Relaxed crystal structures

MgCo2Ni2B4 (P42mc), relaxed in r2SCAN:
{"group": "P4_2mc", "cell": {"a": 4.953, "c": 6.706}, "sites": [["Mg", "2c", 0, 0.5, 0.5], ["Co", "4d", 0.2541, 0, 0.6396], ["Ni", "4e", 0.2477, 0.5, 0.8604], ["B", "4d", 0.1736, 0, 0.3441], ["B", "4e", 0.3211, 0.5, 0.1591]]}

CaCo2Ni2B4 (P42mc), no spin, relaxed in r2SCAN:
{"group": "P4_2mc", "cell": {"a": 4.995, "c": 6.929}, "sites": [["Ca", "2c", 0, 0.5, 0.5], ["Co", "4d", 0.2548, 0, 0.6351], ["Ni", "4e", 0.2485, 0.5, 0.8641], ["B", "4d", 0.1723, 0, 0.3401], ["B", "4e", 0.3227, 0.5, 0.1598]]}

MgNi2RuB2 (P6222), no spin, relaxed in r2SCAN:
{"group": "P6_222", "cell": {"a": 4.998, "c": 8.812}, "sites": [["Mg", "3a", 0, 0, 0], ["Ni", "6f", 0.5, 0, 0.2014], ["Ru", "3d", 0.5, 0, 0.5], ["B", "6i", 0.3827, 0.7654, 0]]}

MgCoNi2B2 (P6222), no spin, relaxed in r2SCAN:
{"group": "P6_222", "cell": {"a": 4.831, "c": 8.686}, "sites": [["Mg", "3a", 0, 0, 0], ["Ni", "6f", 0.5, 0, 0.2042], ["Co", "3d", 0.5, 0, 0.5], ["B", "6i", 0.3813, 0.7626, 0]]}

MgFeNi2B2 (P62), relaxed in r2SCAN:
{"group": "P6_2", "cell": {"a": 4.864, "c": 8.818}, "sites": [["Mg", "3a", 0, 0, 0], ["Fe", "3b", 0.5, 0, 0.1999], ["Ni", "3b", 0.5, 0, 0.7873], ["Ni", "3b", 0.5, 0, 0.4948], ["B", "6c", 0.388, 0.7775, -0.0054]]}

MgFeNi2B2 (P62), no spin, relaxed in r2SCAN:
{"group": "P6_2", "cell": {"a": 4.849, "c": 8.694}, "sites": [["Mg", "3a", 0, 0, 0], ["Fe", "3b", 0.5, 0, 0.2012], ["Ni", "3b", 0.5, 0, 0.7896], ["Ni", "3b", 0.5, 0, 0.4945], ["B", "6c", 0.3783, 0.779, -0.0009]]}

Mg3Co5Ni4B6 (P2), relaxed in r2SCAN:
{"group": "P2", "cell": {"a": 4.829, "b": 8.668, "c": 4.838, "beta": 120.29}, "sites": [["Mg", "1a", 0, 0, 0], ["Mg", "1a", 0, 0.3315, 0], ["Mg", "1a", 0, 0.6641, 0], ["Co", "1b", 0, 0.202, 0.5], ["Ni", "1b", 0, 0.7925, 0.5], ["Ni", "1b", 0, 0.4982, 0.5], ["Co", "1c", 0.5, 0.8697, 0], ["Co", "1c", 0.5, 0.4597, 0], ["Ni", "1c", 0.5, 0.1643, 0], ["Co", "1d", 0.5, 0.5355, 0.5], ["Co", "1d", 0.5, 0.1272, 0.5], ["Ni", "1d", 0.5, 0.8315, 0.5], ["B", "2e", 0.7693, 0.0001, 0.3836], ["B", "2e", 0.6021, 0.6646, 0.2213], ["B", "2e", 0.6099, 0.3312, 0.3876]]}

MgCo2NiC (P4/mmm), relaxed in r2SCAN:
{"group": "P4/mmm", "cell": {"a": 3.786, "c": 3.799}, "sites": [["Mg", "1a", 0, 0, 0], ["C", "1d", 0.5, 0.5, 0.5], ["Ni", "1c", 0.5, 0.5, 0], ["Co", "2e", 0, 0.5, 0.5]]}
